Relaxed structures: P4/mmm MnIr(110) on R-3 CrGeTe3(0001)

6 cells of MnIr(110) on 2 of CrGeTe3(0001), with [001] along [2-1-10]; the film is strained by +2.9% and −4.5% in the plane and +0.9% along its normal. The learned potential PET-MAD placed the film on the substrate, for up to three pairs of terminations. DFT then relaxed up to 6 Å on each side of the interface, with the rest of the substrate held and the rest of the film rigid, and the same atoms of each slab alone.

The interface (16 Cr, 16 Ge, 36 Ir, 36 Mn and 48 Te atoms), relaxed in r2SCAN+rVV10:
152
Lattice="6.8752 0 0 0 11.9082 0 0 0 50.4" pbc="T T F"
Te 2.152 0.202 7.017
Te 5.625 1.763 7.017
Te 2.536 3.99 7.017
Te 5.59 6.156 7.017
Te 2.187 7.717 7.017
Te 5.974 9.944 7.017
Ge 0 3.969 7.552
Ge 3.438 9.924 7.552
Cr 3.438 1.985 8.721
Cr 0 7.939 8.721
Cr 0 0 8.765
Cr 3.438 5.954 8.765
Ge 0 3.969 9.935
Ge 3.438 9.924 9.935
Te 4.688 0.222 10.469
Te 1.286 1.783 10.469
Te 4.339 3.949 10.469
Te 1.25 6.176 10.469
Te 4.723 7.737 10.469
Te 0.901 9.903 10.469
Te 5.974 2.005 13.948
Te 2.152 4.171 13.948
Te 5.625 5.732 13.948
Te 2.536 7.959 13.948
Te 5.59 10.125 13.948
Te 2.187 11.686 13.948
Ge 3.438 1.985 14.483
Ge 0 7.939 14.483
Cr 0 0 15.652
Cr 0 3.969 15.696
Cr 3.438 5.954 15.652
Cr 3.438 9.924 15.696
Ge 3.438 1.985 16.866
Ge 0 7.939 16.866
Te 0.901 1.964 17.4
Te 4.688 4.191 17.4
Te 1.286 5.753 17.4
Te 4.339 7.918 17.4
Te 1.25 10.145 17.4
Te 4.723 11.707 17.4
Te 2.536 0.02 20.879
Te 5.59 2.186 20.879
Te 2.187 3.748 20.879
Te 5.974 5.974 20.879
Te 2.152 8.14 20.879
Te 5.625 9.702 20.879
Ge 0 0 21.414
Ge 3.438 5.954 21.414
Cr 3.438 1.985 22.627
Cr 0 3.969 22.583
Cr 0 7.939 22.627
Cr 3.438 9.924 22.583
Ge 0 0 23.796
Ge 3.438 5.954 23.796
Te 1.25 2.207 24.331
Te 4.723 3.768 24.331
Te 0.901 5.934 24.331
Te 4.688 8.161 24.331
Te 1.286 9.722 24.331
Te 4.339 11.888 24.331
Te 5.678 6.097 27.742
Te 2.268 7.784 27.744
Te 2.204 0.04 27.849
Te 2.43 3.978 27.761
Te 5.871 9.938 27.766
Te 5.66 1.929 27.851
Ge 0.033 4.053 28.727
Ge 3.474 9.839 28.733
Cr 0.054 7.962 29.336
Cr 3.365 2 29.38
Cr 3.484 5.928 29.352
Cr 6.804 11.887 29.405
Te 4.64 0.409 31.105
Te 1.207 1.587 31.097
Te 4.211 3.979 31.111
Te 1.463 6.397 31.082
Te 4.91 7.497 31.069
Te 0.781 9.908 31.12
Ge 0.069 3.957 31.236
Ge 3.527 9.934 31.245
Mn 2.49 2.966 33.412
Ir 0.78 4.949 33.383
Mn 5.909 6.843 33.444
Ir 4.283 8.929 33.39
Mn 5.93 10.996 33.434
Mn 5.873 2.929 33.506
Mn 2.478 7.035 33.459
Mn 2.43 10.852 33.5
Ir 0.844 0.963 33.608
Ir 4.139 0.99 33.613
Ir 4.114 4.963 33.583
Ir 0.609 8.917 33.582
Mn 5.915 4.939 35.447
Ir 4.176 6.919 35.443
Ir 0.714 6.959 35.44
Mn 2.473 8.915 35.427
Mn 5.905 0.999 35.49
Ir 0.769 2.997 35.457
Ir 4.152 2.968 35.491
Mn 2.425 4.977 35.498
Mn 5.861 8.923 35.526
Ir 0.728 10.91 35.492
Ir 4.185 10.875 35.459
Mn 2.469 0.967 35.566
Mn 2.452 2.972 37.445
Mn 5.899 2.976 37.414
Mn 2.453 6.935 37.41
Mn 5.89 6.94 37.423
Mn 2.46 10.902 37.426
Mn 5.889 10.899 37.438
Ir 0.729 0.989 37.464
Ir 4.185 0.976 37.466
Ir 0.732 4.964 37.451
Ir 4.176 4.952 37.452
Ir 0.741 8.922 37.45
Ir 4.162 8.91 37.45
Mn 2.455 0.983 39.392
Mn 5.893 0.983 39.392
Ir 0.736 2.967 39.392
Ir 4.174 2.967 39.392
Mn 2.455 4.952 39.392
Mn 5.893 4.952 39.392
Ir 0.736 6.937 39.392
Ir 4.174 6.937 39.392
Mn 2.455 8.921 39.392
Mn 5.893 8.921 39.392
Ir 0.736 10.906 39.392
Ir 4.174 10.906 39.392
Ir 0.736 0.983 41.339
Ir 4.174 0.983 41.339
Mn 2.455 2.967 41.339
Mn 5.893 2.967 41.339
Ir 0.736 4.952 41.339
Ir 4.174 4.952 41.339
Mn 2.455 6.937 41.339
Mn 5.893 6.937 41.339
Ir 0.736 8.921 41.339
Ir 4.174 8.921 41.339
Mn 2.455 10.906 41.339
Mn 5.893 10.906 41.339
Mn 2.455 0.983 43.285
Mn 5.893 0.983 43.285
Ir 0.736 2.967 43.285
Ir 4.174 2.967 43.285
Mn 2.455 4.952 43.285
Mn 5.893 4.952 43.285
Ir 0.736 6.937 43.285
Ir 4.174 6.937 43.285
Mn 2.455 8.921 43.285
Mn 5.893 8.921 43.285
Ir 0.736 10.906 43.285
Ir 4.174 10.906 43.285

The slab of R-3 CrGeTe3(0001) alone (16 Cr, 16 Ge and 48 Te atoms), relaxed in r2SCAN+rVV10:
80
Lattice="6.8752 0 0 0 11.9082 0 0 0 38.4" pbc="T T F"
Te 2.152 0.202 7.078
Te 5.625 1.763 7.078
Te 2.536 3.99 7.078
Te 5.59 6.156 7.078
Te 2.187 7.717 7.078
Te 5.974 9.944 7.078
Ge 0 3.969 7.612
Ge 3.438 9.924 7.612
Cr 0 0 8.826
Cr 3.438 1.985 8.782
Cr 3.438 5.954 8.826
Cr 0 7.939 8.782
Ge 0 3.969 9.995
Ge 3.438 9.924 9.995
Te 4.688 0.222 10.53
Te 1.286 1.783 10.53
Te 4.339 3.949 10.53
Te 1.25 6.176 10.53
Te 4.723 7.737 10.53
Te 0.901 9.903 10.53
Te 5.974 2.005 14.008
Te 2.152 4.171 14.008
Te 5.625 5.732 14.008
Te 2.536 7.959 14.008
Te 5.59 10.125 14.008
Te 2.187 11.686 14.008
Ge 3.438 1.985 14.543
Ge 0 7.939 14.543
Cr 0 0 15.713
Cr 3.438 5.954 15.713
Cr 0 3.969 15.756
Cr 3.438 9.924 15.756
Ge 3.438 1.985 16.926
Ge 0 7.939 16.926
Te 0.901 1.964 17.461
Te 4.688 4.191 17.461
Te 1.286 5.753 17.461
Te 4.339 7.918 17.461
Te 1.25 10.145 17.461
Te 4.723 11.707 17.461
Te 2.536 0.02 20.939
Te 5.59 2.186 20.939
Te 2.187 3.748 20.939
Te 5.974 5.974 20.939
Te 2.152 8.14 20.939
Te 5.625 9.702 20.939
Ge 0 0 21.474
Ge 3.438 5.954 21.474
Cr 0 3.969 22.643
Cr 3.438 9.924 22.643
Cr 3.438 1.985 22.687
Cr 0 7.939 22.687
Ge 0 0 23.857
Ge 3.438 5.954 23.857
Te 1.25 2.207 24.392
Te 4.723 3.768 24.392
Te 0.901 5.934 24.392
Te 4.688 8.161 24.392
Te 1.286 9.722 24.392
Te 4.339 11.888 24.392
Te 2.152 0.202 27.87
Te 5.625 1.763 27.87
Te 2.536 3.99 27.87
Te 5.59 6.156 27.87
Te 2.187 7.717 27.87
Te 5.974 9.944 27.87
Ge 0 3.969 28.405
Ge 3.438 9.924 28.405
Cr 0 0 29.618
Cr 3.438 1.985 29.574
Cr 3.438 5.954 29.618
Cr 0 7.939 29.574
Ge 0 3.969 30.788
Ge 3.438 9.924 30.788
Te 4.688 0.222 31.322
Te 1.286 1.783 31.322
Te 4.339 3.949 31.322
Te 1.25 6.176 31.322
Te 4.723 7.737 31.322
Te 0.901 9.903 31.322

The strained slab of P4/mmm MnIr(110) alone (36 Ir and 36 Mn atoms), relaxed in r2SCAN+rVV10:
72
Lattice="6.8752 0 0 0 11.9082 0 0 0 23.04" pbc="T T F"
Mn 2.457 2.962 6.534
Mn 5.895 2.962 6.534
Mn 2.457 6.931 6.534
Mn 5.895 6.931 6.534
Mn 2.457 10.901 6.534
Mn 5.895 10.901 6.534
Ir 0.737 0.977 6.684
Ir 4.175 0.977 6.684
Ir 0.737 4.947 6.684
Ir 4.175 4.947 6.684
Ir 0.737 8.916 6.684
Ir 4.175 8.916 6.684
Mn 2.456 0.977 8.596
Mn 5.894 0.977 8.596
Ir 0.737 2.962 8.587
Ir 4.175 2.962 8.587
Mn 2.456 4.947 8.596
Mn 5.894 4.947 8.596
Ir 0.737 6.931 8.587
Ir 4.175 6.931 8.587
Mn 2.456 8.916 8.596
Mn 5.894 8.916 8.596
Ir 0.737 10.901 8.587
Ir 4.175 10.901 8.587
Mn 2.457 2.962 10.528
Mn 5.894 2.962 10.528
Mn 2.457 6.931 10.528
Mn 5.894 6.931 10.528
Mn 2.457 10.9 10.528
Mn 5.894 10.9 10.528
Ir 0.738 0.977 10.562
Ir 4.175 0.977 10.562
Ir 0.738 4.947 10.562
Ir 4.175 4.947 10.562
Ir 0.738 8.916 10.562
Ir 4.175 8.916 10.562
Mn 2.457 0.977 12.493
Mn 5.894 0.977 12.493
Ir 0.738 2.962 12.493
Ir 4.175 2.962 12.493
Mn 2.457 4.947 12.493
Mn 5.894 4.947 12.493
Ir 0.738 6.931 12.493
Ir 4.175 6.931 12.493
Mn 2.457 8.916 12.493
Mn 5.894 8.916 12.493
Ir 0.738 10.901 12.493
Ir 4.175 10.901 12.493
Ir 0.738 0.977 14.439
Ir 4.175 0.977 14.439
Mn 2.457 2.962 14.439
Mn 5.894 2.962 14.439
Ir 0.738 4.947 14.439
Ir 4.175 4.947 14.439
Mn 2.457 6.931 14.439
Mn 5.894 6.931 14.439
Ir 0.738 8.916 14.439
Ir 4.175 8.916 14.439
Mn 2.457 10.901 14.439
Mn 5.894 10.901 14.439
Mn 2.457 0.977 16.385
Mn 5.894 0.977 16.385
Ir 0.738 2.962 16.385
Ir 4.175 2.962 16.385
Mn 2.457 4.947 16.385
Mn 5.894 4.947 16.385
Ir 0.738 6.931 16.385
Ir 4.175 6.931 16.385
Mn 2.457 8.916 16.385
Mn 5.894 8.916 16.385
Ir 0.738 10.901 16.385
Ir 4.175 10.901 16.385
